Relaxed crystal structures

Ca2Cu3O5 (Cmmm), relaxed in r2SCAN:
{"group": "Cmmm", "cell": {"a": 3.857, "b": 19.076, "c": 3.193}, "sites": [["Ca", "4i", 0, 0.1005, 0], ["Cu", "2c", 0.5, 0, 0.5], ["Cu", "4j", 0, 0.3004, 0.5], ["O", "2d", 0, 0, 0.5], ["O", "4j", 0, 0.2, 0.5], ["O", "4j", 0, 0.3999, 0.5]]}

CsCuO2 (Cmcm), relaxed in r2SCAN:
{"group": "Cmcm", "cell": {"a": 5.572, "b": 12.447, "c": 5.385}, "sites": [["Cu", "4a", 0, 0, 0], ["O", "4c", 0, 0.0971, 0.25], ["O", "4c", 0, 0.9017, 0.25], ["Cs", "4c", 0, 0.3233, 0.25]]}

Cs4CuO4 (P-43m), relaxed in r2SCAN:
{"group": "P-43m", "cell": {"a": 6.156}, "sites": [["Cu", "1a", 0, 0, 0], ["O", "4e", 0.173, 0.173, 0.173], ["Cs", "4e", 0.7178, 0.7178, 0.7178]]}

Cs3CuO4 (I-42m), relaxed in r2SCAN:
{"group": "I-42m", "cell": {"a": 7.037, "c": 7.694}, "sites": [["Cu", "2a", 0, 0, 0], ["Cs", "2b", 0, 0, 0.5], ["Cs", "4d", 0, 0.5, 0.25], ["O", "8i", 0.1518, 0.1518, 0.1292]]}

Cs3CuO3 (P63/m), relaxed in r2SCAN:
{"group": "P6_3/m", "cell": {"a": 8.361, "c": 6.101}, "sites": [["Cu", "2c", "1/3", "2/3", 0.25], ["O", "6h", 0.133, 0.4431, 0.25], ["Cs", "6h", 0.3667, 0.2728, 0.25]]}

Cs3CuO3 (Cmcm), relaxed in r2SCAN:
{"group": "Cmcm", "cell": {"a": 9.602, "b": 11.811, "c": 6.151}, "sites": [["Cu", "4c", 0, 0.2108, 0.25], ["O", "4c", 0, 0.3642, 0.25], ["O", "8g", 0.166, 0.1447, 0.25], ["Cs", "4c", 0, 0.609, 0.25], ["Cs", "8g", 0.2979, 0.3862, 0.25]]}
